Relaxed point defects in CuInSe2 (I-42d)

Each is one defect in a periodic cell, named by the atoms that it adds and removes. Nearby atoms may have rearranged, and its site needn't be the most stable one. Unless it was free, the lattice is the bulk crystal's, which may come from another functional.

One Cu vacancy (Cu11In12Se24), relaxed in r2SCAN:
47
Lattice="2.9016 -8.7049 -5.8355 5.8033 0 -11.671 8.7049 -2.9016 5.8355" pbc="T T T"
Se 7.249 -7.083 -13.14
In 8.707 -8.71 -11.689
Cu 5.803 -5.796 -11.671
Se 12.893 -10.156 -10.208
Se 10.322 -7.254 -10.211
Se 7.083 -4.338 -10.215
Cu 11.611 -8.702 -8.753
Cu 5.754 -2.868 -8.786
Cu 5.761 -8.755 -8.733
In 8.696 -5.793 -8.745
Se 10.153 -9.983 -7.296
Se 7.234 -7.425 -7.304
Se 13.058 -7.415 -7.298
Se 4.357 -4.191 -7.305
Se 10.174 -4.182 -7.298
Se 7.261 -1.623 -7.314
Cu 8.683 -8.705 -5.842
In 5.764 -5.83 -5.801
In 11.643 -5.779 -5.795
Cu 2.901 -2.925 -5.837
Cu 8.719 -2.895 -5.849
Se 13.227 -10.148 -4.367
Se 4.151 -7.305 -4.419
Se 9.981 -7.254 -4.391
Se 7.429 -4.351 -4.392
Se 13.26 -4.301 -4.42
Se 4.178 -1.452 -4.384
In 5.786 -8.662 -2.947
In 11.561 -8.727 -2.892
Cu 2.953 -5.842 -2.941
Cu 8.703 -5.807 -2.924
In 5.801 -2.91 -2.922
In 11.63 -2.942 -2.943
Se 4.352 -4.525 -1.451
Se 10.151 -4.528 -1.453
Se 10.206 -10.362 -1.415
Se 7.258 -7.082 -1.449
Se 1.4 -1.251 -1.422
In 8.73 -8.742 -0.039
Cu 5.809 -5.798 0.011
In 2.877 -2.863 -0.04
In 8.704 -2.901 0.013
Se 10.33 -7.28 1.459
Se 7.086 -4.353 1.477
Se 4.517 -1.455 1.462
In 8.753 -5.79 2.934
Cu 5.839 -2.849 2.946
